Relaxed structures from a DFT study of these cases:
- MoF6 adsorbed on a full inhibitor layer of aniline (bound by aniline → C6H6N* + ½ H2; 4.5 per nm²) on bare TiN(100)
- the reaction MoF6 → MoF5* + F* at a full inhibitor layer of aniline (bound by aniline → C6H6N* + ½ H2; 4.5 per nm²) on bare TiN(100)
- the reaction MoF6 → MoF6* (between the inhibitors) at a full inhibitor layer of aniline (bound by aniline → C6H6N* + ½ H2; 4.5 per nm²) on bare TiN(100)
- the reaction [C6H5N]H* + MoF6 → [C6H5N]MoF5* + HF at a full inhibitor layer of aniline (bound by aniline → C6H6N* + ½ H2; 4.5 per nm²) on bare TiN(100)
- MoF6 adsorbed on a full inhibitor layer of aniline (bound by aniline → C6H6N* + ½ H2; 4.5 per nm²), less one molecule per cell, on bare TiN(100)
- the reaction MoF6 → MoF5* + F* at a full inhibitor layer of aniline (bound by aniline → C6H6N* + ½ H2; 4.5 per nm²), less one molecule per cell, on bare TiN(100)
- the reaction MoF6 → MoF6* (between the inhibitors) at a full inhibitor layer of aniline (bound by aniline → C6H6N* + ½ H2; 4.5 per nm²), less one molecule per cell, on bare TiN(100)
- the reaction [C6H5N]H* + MoF6 → [C6H5N]MoF5* + HF at a full inhibitor layer of aniline (bound by aniline → C6H6N* + ½ H2; 4.5 per nm²), less one molecule per cell, on bare TiN(100)

They can include metastable forms and reference structures, such as a clean host or a free molecule. Learned potentials proposed many of the starting structures, and made any amorphous part.

A slab (C42F6H42MoN87Ti80), relaxed in r2SCAN+rVV10 with the first 80 atoms held:
258
Lattice="13.3585 0 0 0 13.3585 0 0 0 27.5" pbc="T T F"
N 0 0 6
N 6.679 0 6
Ti 4.676 0.668 6
Ti 11.355 0.668 6
N 2.672 1.336 6
N 9.351 1.336 6
Ti 0.668 2.004 6
Ti 7.347 2.004 6
N 5.343 2.672 6
N 12.023 2.672 6
Ti 3.34 3.34 6
Ti 10.019 3.34 6
N 1.336 4.008 6
N 8.015 4.008 6
Ti 6.011 4.676 6
Ti 12.691 4.676 6
N 4.008 5.343 6
N 10.687 5.343 6
Ti 2.004 6.011 6
Ti 8.683 6.011 6
N 0 6.679 6
N 6.679 6.679 6
Ti 4.676 7.347 6
Ti 11.355 7.347 6
N 2.672 8.015 6
N 9.351 8.015 6
Ti 0.668 8.683 6
Ti 7.347 8.683 6
N 5.343 9.351 6
N 12.023 9.351 6
Ti 3.34 10.019 6
Ti 10.019 10.019 6
N 1.336 10.687 6
N 8.015 10.687 6
Ti 6.011 11.355 6
Ti 12.691 11.355 6
N 4.008 12.023 6
N 10.687 12.023 6
Ti 2.004 12.691 6
Ti 8.683 12.691 6
Ti 0 0 8.112
Ti 6.679 0 8.112
N 4.676 0.668 8.112
N 11.355 0.668 8.112
Ti 2.672 1.336 8.112
Ti 9.351 1.336 8.112
N 0.668 2.004 8.112
N 7.347 2.004 8.112
Ti 5.343 2.672 8.112
Ti 12.023 2.672 8.112
N 3.34 3.34 8.112
N 10.019 3.34 8.112
Ti 1.336 4.008 8.112
Ti 8.015 4.008 8.112
N 6.011 4.676 8.112
N 12.691 4.676 8.112
Ti 4.008 5.343 8.112
Ti 10.687 5.343 8.112
N 2.004 6.011 8.112
N 8.683 6.011 8.112
Ti 0 6.679 8.112
Ti 6.679 6.679 8.112
N 4.676 7.347 8.112
N 11.355 7.347 8.112
Ti 2.672 8.015 8.112
Ti 9.351 8.015 8.112
N 0.668 8.683 8.112
N 7.347 8.683 8.112
Ti 5.343 9.351 8.112
Ti 12.023 9.351 8.112
N 3.34 10.019 8.112
N 10.019 10.019 8.112
Ti 1.336 10.687 8.112
Ti 8.015 10.687 8.112
N 6.011 11.355 8.112
N 12.691 11.355 8.112
Ti 4.008 12.023 8.112
Ti 10.687 12.023 8.112
N 2.004 12.691 8.112
N 8.683 12.691 8.112
N 6.677 0.005 10.25
N 13.353 0.009 10.237
Ti 4.706 0.656 10.215
N 2.681 1.333 10.24
N 9.357 1.334 10.249
Ti 0.666 2.032 10.218
Ti 7.361 1.998 10.232
Ti 10.003 3.348 10.228
Ti 3.322 3.358 10.224
Ti 6.052 4.679 10.227
Ti 12.725 4.676 10.232
N 4.01 5.342 10.245
Ti 1.964 5.999 10.221
Ti 8.638 6.008 10.223
Ti 4.713 7.321 10.221
Ti 11.379 7.336 10.217
N 2.681 8.006 10.238
N 9.357 8.011 10.25
Ti 0.672 8.683 10.222
Ti 7.349 8.675 10.223
N 5.336 9.359 10.242
N 12.013 9.353 10.235
Ti 3.306 10.033 10.225
Ti 9.987 10.05 10.223
N 1.337 10.682 10.249
N 8.012 10.683 10.248
Ti 12.723 11.349 10.219
Ti 6.051 11.368 10.213
N 4.011 12.022 10.241
Ti 1.975 12.678 10.218
Ti 8.65 12.693 10.225
Ti 11.353 0.661 10.309
N 5.342 2.676 10.251
N 12.017 2.676 10.262
N 1.341 4.009 10.251
N 8.02 4.004 10.256
N 10.684 5.346 10.253
N -0.001 6.684 10.257
N 6.68 6.68 10.251
N 10.686 12.026 10.257
Ti 2.688 1.364 12.228
Ti 4.009 5.335 12.249
Ti 10.679 5.366 12.234
Ti 2.67 8.026 12.214
Ti 5.35 9.349 12.223
Ti 12.042 9.339 12.217
Ti 3.987 12.025 12.231
N 4.662 0.664 12.344
Ti 9.3 1.357 12.311
N 0.69 2.012 12.279
N 7.33 1.999 12.302
Ti 5.363 2.65 12.259
Ti 12.054 2.711 12.347
N 3.365 3.33 12.338
N 10.025 3.364 12.319
N 6.005 4.672 12.316
N 12.687 4.701 12.346
N 2.027 6.015 12.32
N 4.67 7.363 12.314
N 11.336 7.352 12.334
Ti 9.342 8.031 12.257
N 0.68 8.676 12.301
N 7.343 8.671 12.289
N 10.019 10.011 12.323
N 12.691 11.338 12.3
N 5.983 11.353 12.328
Ti 10.655 11.972 12.346
N 2.022 12.7 12.323
N 8.669 12.681 12.268
Ti 0.055 13.328 12.297
N 8.689 6.029 12.35
N 3.337 10.018 12.368
N 11.353 0.658 12.515
Ti 1.369 3.999 12.547
Ti 8.014 4.019 12.546
Ti 13.347 6.681 12.527
Ti 8.003 10.672 12.523
Ti 6.651 6.695 12.558
Ti 1.346 10.665 12.565
Ti 6.643 13.34 12.558
F 13.286 0.049 14.271
F 9.409 1.163 14.302
H 1.899 1.331 14.3
F 12.066 2.513 14.348
H 3.868 6.572 14.282
F 10.593 12.089 14.338
H 5.436 3.607 14.379
H 9.998 8.853 14.381
N 7.86 10.47 14.448
N 6.801 0.026 14.479
N 8.111 3.8 14.483
N 1.376 3.947 14.487
N 6.554 6.658 14.504
N 0.061 6.967 14.491
N 1.124 10.728 14.507
H 7.724 0.431 14.638
H 11.932 4.763 14.646
Mo 11.359 0.61 14.693
H 0.596 7.8 14.726
H 0.35 11.359 14.713
H 9.071 3.809 14.823
H 1.111 4.866 14.833
H 3.313 9.208 14.808
H 7.182 11.122 14.833
H 7.485 6.748 14.911
H 4.287 12.615 14.997
C 4.263 6.243 15.237
C 9.319 8.684 15.216
C 1.841 1.714 15.314
C 5.891 3.182 15.272
C 8.223 9.55 15.394
C 1.511 3.059 15.527
C 7.277 3.323 15.468
C 5.646 6.321 15.481
C 12.064 5.277 15.59
C 12.864 6.433 15.635
C 2.794 9.443 15.733
C 1.647 10.255 15.691
C 6.306 12.945 15.684
C 4.974 12.529 15.838
H 2.31 5.959 16.044
H 4 2.651 16.114
H 10.546 7.151 16.067
H 2.125 13.123 16.121
F 10.763 1.598 16.205
C 9.688 7.789 16.216
F 11.961 12.926 16.159
C 1.937 0.805 16.349
C 5.065 2.722 16.285
C 3.371 5.93 16.253
C 7.5 9.453 16.6
C 7.792 2.975 16.731
H 10.99 3.795 16.683
C 11.539 4.726 16.748
H 6.636 10.092 16.742
H 8.195 13.187 16.687
C 6.08 6.03 16.789
C 7.161 12.88 16.803
H 8.862 3.044 16.894
C 1.303 3.454 16.864
C 13.113 7.015 16.894
C 3.308 9.002 16.944
C 1.029 10.593 16.915
H 0.146 11.226 16.896
H 7.143 6.047 16.993
H 0.379 7.901 16.953
H 4.21 8.403 16.951
H 1.015 4.477 17.073
C 4.514 12.095 17.071
H 3.483 11.788 17.182
C 8.991 7.739 17.414
C 5.589 2.398 17.53
C 3.817 5.655 17.535
C 7.893 8.581 17.595
C 1.752 1.217 17.662
C 6.957 2.534 17.742
C 5.186 5.705 17.789
C 1.433 2.551 17.905
C 11.771 5.325 17.983
C 12.562 6.471 18.043
C 6.691 12.445 18.027
C 2.682 9.329 18.142
C 1.542 10.129 18.115
H 9.301 7.051 18.191
C 5.363 12.052 18.172
H 4.936 2.038 18.315
H 3.113 5.409 18.32
H 1.828 0.506 18.475
H 7.324 8.542 18.518
H 7.386 2.271 18.703
H 5.563 5.471 18.779
H 1.262 2.892 18.92
H 11.362 4.89 18.886
H 7.368 12.405 18.872
H 12.76 6.947 18.997
H 1.043 10.399 19.04
H 3.086 8.973 19.082
H 4.988 11.708 19.129

A slab (C42F6H42MoN87Ti80, net moment 2 μB), relaxed in r2SCAN+rVV10 with the first 80 atoms held:
258
Lattice="13.3585 0 0 0 13.3585 0 0 0 27.5" pbc="T T F"
N 0 0 6
N 6.679 0 6
Ti 4.676 0.668 6
Ti 11.355 0.668 6
N 2.672 1.336 6
N 9.351 1.336 6
Ti 0.668 2.004 6
Ti 7.347 2.004 6
N 5.343 2.672 6
N 12.023 2.672 6
Ti 3.34 3.34 6
Ti 10.019 3.34 6
N 1.336 4.008 6
N 8.015 4.008 6
Ti 6.011 4.676 6
Ti 12.691 4.676 6
N 4.008 5.343 6
N 10.687 5.343 6
Ti 2.004 6.011 6
Ti 8.683 6.011 6
N 0 6.679 6
N 6.679 6.679 6
Ti 4.676 7.347 6
Ti 11.355 7.347 6
N 2.672 8.015 6
N 9.351 8.015 6
Ti 0.668 8.683 6
Ti 7.347 8.683 6
N 5.343 9.351 6
N 12.023 9.351 6
Ti 3.34 10.019 6
Ti 10.019 10.019 6
N 1.336 10.687 6
N 8.015 10.687 6
Ti 6.011 11.355 6
Ti 12.691 11.355 6
N 4.008 12.023 6
N 10.687 12.023 6
Ti 2.004 12.691 6
Ti 8.683 12.691 6
Ti 0 0 8.112
Ti 6.679 0 8.112
N 4.676 0.668 8.112
N 11.355 0.668 8.112
Ti 2.672 1.336 8.112
Ti 9.351 1.336 8.112
N 0.668 2.004 8.112
N 7.347 2.004 8.112
Ti 5.343 2.672 8.112
Ti 12.023 2.672 8.112
N 3.34 3.34 8.112
N 10.019 3.34 8.112
Ti 1.336 4.008 8.112
Ti 8.015 4.008 8.112
N 6.011 4.676 8.112
N 12.691 4.676 8.112
Ti 4.008 5.343 8.112
Ti 10.687 5.343 8.112
N 2.004 6.011 8.112
N 8.683 6.011 8.112
Ti 0 6.679 8.112
Ti 6.679 6.679 8.112
N 4.676 7.347 8.112
N 11.355 7.347 8.112
Ti 2.672 8.015 8.112
Ti 9.351 8.015 8.112
N 0.668 8.683 8.112
N 7.347 8.683 8.112
Ti 5.343 9.351 8.112
Ti 12.023 9.351 8.112
N 3.34 10.019 8.112
N 10.019 10.019 8.112
Ti 1.336 10.687 8.112
Ti 8.015 10.687 8.112
N 6.011 11.355 8.112
N 12.691 11.355 8.112
Ti 4.008 12.023 8.112
Ti 10.687 12.023 8.112
N 2.004 12.691 8.112
N 8.683 12.691 8.112
N 13.352 0.009 10.24
Ti 4.705 0.656 10.218
N 2.68 1.333 10.241
Ti 0.667 2.031 10.221
Ti 7.359 1.998 10.233
Ti 10 3.349 10.228
Ti 3.322 3.356 10.227
Ti 6.052 4.678 10.227
Ti 12.725 4.677 10.23
N 4.01 5.342 10.245
Ti 1.964 5.998 10.222
Ti 8.638 6.009 10.224
Ti 4.713 7.322 10.221
Ti 11.378 7.336 10.217
N 2.682 8.006 10.237
N 9.356 8.011 10.249
Ti 0.672 8.681 10.221
Ti 7.349 8.676 10.223
N 5.336 9.359 10.242
N 12.014 9.353 10.234
Ti 3.307 10.034 10.226
Ti 9.987 10.048 10.223
N 1.338 10.681 10.248
N 8.012 10.683 10.249
Ti 12.725 11.348 10.218
Ti 6.051 11.369 10.214
N 4.011 12.023 10.242
Ti 1.976 12.679 10.22
Ti 8.651 12.693 10.227
N 6.677 0.005 10.251
Ti 11.354 0.661 10.269
N 9.358 1.334 10.251
N 5.342 2.677 10.252
N 12.015 2.676 10.263
N 1.341 4.008 10.252
N 8.018 4.005 10.255
N 10.684 5.346 10.252
N -0.001 6.683 10.257
N 6.679 6.68 10.252
N 10.687 12.027 10.257
Ti 2.688 1.362 12.232
Ti 4.008 5.334 12.25
Ti 10.68 5.366 12.233
Ti 2.67 8.026 12.213
Ti 12.042 9.339 12.216
Ti 5.35 9.35 12.224
Ti 3.988 12.026 12.233
N 4.662 0.664 12.347
Ti 9.311 1.356 12.316
N 0.684 2.01 12.281
N 7.334 1.999 12.303
Ti 5.363 2.65 12.262
Ti 12.047 2.706 12.344
N 3.363 3.33 12.34
N 10.023 3.366 12.314
N 6.004 4.673 12.315
N 12.685 4.7 12.347
N 2.026 6.014 12.321
N 4.67 7.363 12.314
N 11.336 7.352 12.333
Ti 9.342 8.031 12.258
N 0.68 8.676 12.301
N 7.343 8.672 12.29
N 10.022 10.012 12.324
N 12.693 11.335 12.292
N 5.985 11.355 12.33
Ti 10.661 11.972 12.339
N 2.018 12.7 12.328
N 8.675 12.682 12.271
Ti 0.043 13.329 12.303
N 8.689 6.029 12.351
N 3.337 10.018 12.368
N 11.353 0.661 12.453
Ti 1.365 3.998 12.549
Ti 8.014 4.019 12.546
Ti 13.347 6.682 12.528
Ti 8.006 10.673 12.524
Ti 6.65 6.696 12.559
Ti 1.347 10.666 12.567
Ti 6.645 13.342 12.559
F 13.245 0.004 14.28
F 9.439 1.206 14.312
H 1.87 1.315 14.293
F 12.006 2.512 14.339
H 3.863 6.574 14.277
F 10.669 12.089 14.326
H 5.428 3.613 14.368
H 10.002 8.852 14.376
N 7.868 10.472 14.449
N 6.814 0.033 14.481
N 8.104 3.804 14.482
N 1.362 3.936 14.487
N 6.55 6.656 14.504
N 0.06 6.967 14.491
N 1.125 10.723 14.507
H 7.734 0.446 14.643
H 11.93 4.763 14.648
H 0.597 7.799 14.726
H 0.353 11.357 14.712
Mo 11.354 0.611 14.819
H 9.062 3.814 14.827
H 1.096 4.853 14.837
H 3.309 9.196 14.808
H 7.193 11.125 14.837
H 7.479 6.746 14.914
H 4.299 12.621 14.988
C 4.256 6.238 15.231
C 9.32 8.678 15.208
C 1.821 1.698 15.306
C 5.881 3.179 15.259
C 8.227 9.546 15.389
C 1.495 3.043 15.524
C 7.266 3.321 15.461
C 5.639 6.315 15.478
C 12.063 5.278 15.591
C 12.864 6.433 15.636
C 2.791 9.434 15.734
C 1.646 10.249 15.692
C 6.316 12.946 15.682
C 4.985 12.529 15.83
H 2.302 5.95 16.032
H 3.987 2.64 16.089
H 10.541 7.135 16.05
H 2.108 13.106 16.11
C 3.362 5.92 16.243
C 9.684 7.774 16.202
C 1.921 0.788 16.341
F 10.753 1.624 16.318
C 5.051 2.712 16.266
F 11.952 12.907 16.278
C 7.502 9.444 16.594
C 7.777 2.967 16.725
H 10.987 3.798 16.686
C 11.537 4.729 16.75
H 6.64 10.085 16.739
H 8.203 13.186 16.694
C 6.07 6.018 16.786
C 7.168 12.877 16.804
H 8.846 3.034 16.893
C 1.291 3.437 16.862
C 13.114 7.016 16.893
C 3.305 8.993 16.945
C 1.029 10.591 16.914
H 0.148 11.227 16.896
H 7.132 6.031 16.992
H 0.381 7.901 16.952
H 4.205 8.392 16.952
H 1.005 4.46 17.073
C 4.521 12.088 17.06
H 3.49 11.781 17.166
C 8.985 7.719 17.398
C 5.571 2.383 17.511
C 3.805 5.64 17.525
C 7.89 8.564 17.583
C 1.741 1.199 17.654
C 6.938 2.52 17.73
C 5.173 5.687 17.783
C 1.423 2.532 17.901
C 11.77 5.329 17.984
C 12.562 6.474 18.043
C 6.694 12.436 18.024
C 2.681 9.325 18.142
C 1.542 10.128 18.115
H 9.291 7.025 18.171
C 5.366 12.041 18.163
H 4.915 2.019 18.292
H 3.1 5.39 18.308
H 1.818 0.485 18.466
H 7.319 8.52 18.504
H 7.363 2.252 18.691
H 5.549 5.449 18.771
H 1.253 2.87 18.917
H 11.361 4.895 18.888
H 7.37 12.391 18.871
H 12.761 6.95 18.997
H 1.045 10.4 19.04
H 3.085 8.969 19.083
H 4.989 11.692 19.117

A slab (C42H42N87Ti80), relaxed in r2SCAN+rVV10 with the first 80 atoms held:
251
Lattice="13.3585 0 0 0 13.3585 0 0 0 27.5" pbc="T T F"
N 0 0 6
N 6.679 0 6
Ti 4.676 0.668 6
Ti 11.355 0.668 6
N 2.672 1.336 6
N 9.351 1.336 6
Ti 0.668 2.004 6
Ti 7.347 2.004 6
N 5.343 2.672 6
N 12.023 2.672 6
Ti 3.34 3.34 6
Ti 10.019 3.34 6
N 1.336 4.008 6
N 8.015 4.008 6
Ti 6.011 4.676 6
Ti 12.691 4.676 6
N 4.008 5.343 6
N 10.687 5.343 6
Ti 2.004 6.011 6
Ti 8.683 6.011 6
N 0 6.679 6
N 6.679 6.679 6
Ti 4.676 7.347 6
Ti 11.355 7.347 6
N 2.672 8.015 6
N 9.351 8.015 6
Ti 0.668 8.683 6
Ti 7.347 8.683 6
N 5.343 9.351 6
N 12.023 9.351 6
Ti 3.34 10.019 6
Ti 10.019 10.019 6
N 1.336 10.687 6
N 8.015 10.687 6
Ti 6.011 11.355 6
Ti 12.691 11.355 6
N 4.008 12.023 6
N 10.687 12.023 6
Ti 2.004 12.691 6
Ti 8.683 12.691 6
Ti 0 0 8.112
Ti 6.679 0 8.112
N 4.676 0.668 8.112
N 11.355 0.668 8.112
Ti 2.672 1.336 8.112
Ti 9.351 1.336 8.112
N 0.668 2.004 8.112
N 7.347 2.004 8.112
Ti 5.343 2.672 8.112
Ti 12.023 2.672 8.112
N 3.34 3.34 8.112
N 10.019 3.34 8.112
Ti 1.336 4.008 8.112
Ti 8.015 4.008 8.112
N 6.011 4.676 8.112
N 12.691 4.676 8.112
Ti 4.008 5.343 8.112
Ti 10.687 5.343 8.112
N 2.004 6.011 8.112
N 8.683 6.011 8.112
Ti 0 6.679 8.112
Ti 6.679 6.679 8.112
N 4.676 7.347 8.112
N 11.355 7.347 8.112
Ti 2.672 8.015 8.112
Ti 9.351 8.015 8.112
N 0.668 8.683 8.112
N 7.347 8.683 8.112
Ti 5.343 9.351 8.112
Ti 12.023 9.351 8.112
N 3.34 10.019 8.112
N 10.019 10.019 8.112
Ti 1.336 10.687 8.112
Ti 8.015 10.687 8.112
N 6.011 11.355 8.112
N 12.691 11.355 8.112
Ti 4.008 12.023 8.112
Ti 10.687 12.023 8.112
N 2.004 12.691 8.112
N 8.683 12.691 8.112
N 13.356 0.003 10.239
Ti 4.688 0.656 10.223
Ti 11.351 0.667 10.229
N 2.681 1.33 10.249
N 9.353 1.336 10.238
Ti 0.69 2.02 10.21
Ti 7.351 1.994 10.235
N 5.341 2.678 10.239
N 12.018 2.681 10.238
Ti 3.311 3.346 10.226
Ti 9.981 3.364 10.223
Ti 6.058 4.683 10.228
Ti 12.731 4.69 10.228
N 4.012 5.341 10.24
N 10.683 5.347 10.243
Ti 1.971 6.005 10.224
Ti 8.639 6.018 10.238
Ti 4.709 7.332 10.224
Ti 11.374 7.337 10.221
N 2.682 8.008 10.243
N 9.358 8.01 10.245
Ti 0.671 8.666 10.225
Ti 7.354 8.682 10.238
N 12.017 9.349 10.239
N 5.337 9.362 10.247
Ti 3.3 10.035 10.239
Ti 9.987 10.026 10.213
Ti 12.733 11.332 10.216
Ti 6.049 11.375 10.233
N 4.012 12.02 10.248
N 10.688 12.022 10.243
Ti 1.995 12.686 10.227
Ti 8.64 12.689 10.215
N 6.674 0.007 10.261
N 1.337 4.007 10.26
N 8.015 4.006 10.266
N -0.001 6.681 10.259
N 6.678 6.686 10.262
N 1.336 10.68 10.259
N 8.015 10.685 10.254
Ti 9.356 1.341 12.227
Ti 5.356 2.659 12.219
Ti 12.027 2.656 12.216
Ti 4.012 5.328 12.24
Ti 10.682 5.353 12.221
Ti 2.669 8.022 12.226
Ti 12.03 9.339 12.228
Ti 5.352 9.363 12.231
Ti 3.985 12.03 12.243
Ti 10.694 12.025 12.22
Ti 13.357 13.357 12.23
N 4.662 0.67 12.324
Ti 2.669 1.341 12.3
N 0.655 1.974 12.278
N 7.345 1.999 12.326
N 3.356 3.35 12.313
N 6.004 4.659 12.349
N 12.687 4.68 12.348
N 2.021 6.008 12.332
N 11.34 7.346 12.327
N 4.661 7.363 12.318
Ti 9.356 8.038 12.268
N 0.671 8.659 12.309
N 7.338 8.703 12.319
N 10.051 10.011 12.295
N 12.67 11.363 12.336
N 2 12.696 12.338
N 8.702 12.703 12.3
N 11.353 0.672 12.393
N 10.042 3.345 12.351
N 8.688 6.027 12.361
N 3.336 10.021 12.388
N 6.007 11.365 12.379
Ti 1.35 4.001 12.489
Ti 8.014 4.002 12.547
Ti 6.632 6.678 12.532
Ti 13.336 6.671 12.536
Ti 1.324 10.678 12.523
Ti 8.049 10.702 12.486
Ti 6.657 13.342 12.558
H 3.802 6.169 14.209
H 8.463 8.166 14.235
H 3.589 2.437 14.431
N 8.422 10.76 14.44
N 6.757 0.183 14.522
N 1.237 3.602 14.458
N 8.208 3.911 14.532
H 11.577 4.799 14.545
N 6.471 6.689 14.509
N 13.347 6.818 14.525
N 0.95 10.639 14.48
H 7.148 1.106 14.706
H 5.634 3.206 14.699
H 0.098 11.157 14.672
C 2.806 1.8 14.82
H 9.165 4.148 14.782
H 0.595 7.578 14.828
H 3.202 9.235 14.777
H 0.394 3.987 14.879
H 8.319 11.683 14.85
C 1.533 2.386 15.008
H 7.367 6.838 14.963
C 9.153 8.533 14.993
H 5.392 11.275 14.952
C 4.221 6.004 15.197
H 4.148 0.19 15.258
C 9.082 9.913 15.277
C 3.135 0.559 15.373
C 11.993 5.052 15.518
C 5.552 6.374 15.477
C 12.924 6.106 15.614
H 9.799 6.583 15.607
C 1.393 10.041 15.629
C 0.592 1.628 15.746
C 6.162 3.203 15.65
C 7.504 3.624 15.679
C 2.6 9.319 15.678
C 6.608 12.877 15.725
C 9.803 7.643 15.839
C 5.873 11.683 15.836
H 12.964 2.046 15.917
H 2.345 5.298 15.915
C 2.204 13.205 16.107
C 3.348 5.593 16.194
C 0.932 0.397 16.282
H 10.976 3.446 16.495
C 9.71 10.355 16.461
H 2.462 12.251 16.547
C 11.654 4.283 16.623
H 4.457 2.534 16.749
H 9.638 11.406 16.727
H 7.79 0.943 16.821
C 5.49 2.853 16.809
C 5.925 6.384 16.84
C 0.655 10.158 16.828
H 13.059 10.674 16.801
C 7.23 0.015 16.885
C 8.107 3.735 16.949
C 0.092 6.371 16.898
H 3.991 8.235 16.88
C 3.06 8.786 16.873
H 0.193 13.211 16.863
H 9.114 4.128 17.016
H 0.806 7.178 17.008
C 10.43 8.1 16.989
C 5.786 11.017 17.047
H 6.936 6.686 17.097
H 5.221 10.096 17.104
C 10.366 9.462 17.29
C 3.753 5.57 17.519
H 10.946 7.41 17.642
C 5.046 5.99 17.831
C 12.195 4.549 17.874
C 6.12 2.925 18.047
C 13.093 5.611 17.995
C 1.133 9.639 18.017
C 7.428 3.388 18.106
C 2.347 8.953 18.055
C 7.127 12.706 18.094
H 10.831 9.829 18.199
C 6.41 11.518 18.185
H 3.071 5.244 18.295
H 11.934 3.94 18.729
H 5.587 2.644 18.946
H 5.382 5.992 18.862
H 0.549 9.759 18.923
H 0.17 5.845 18.96
H 2.722 8.54 18.982
H 7.612 13.121 18.971
H 7.929 3.489 19.063
H 6.334 10.989 19.127
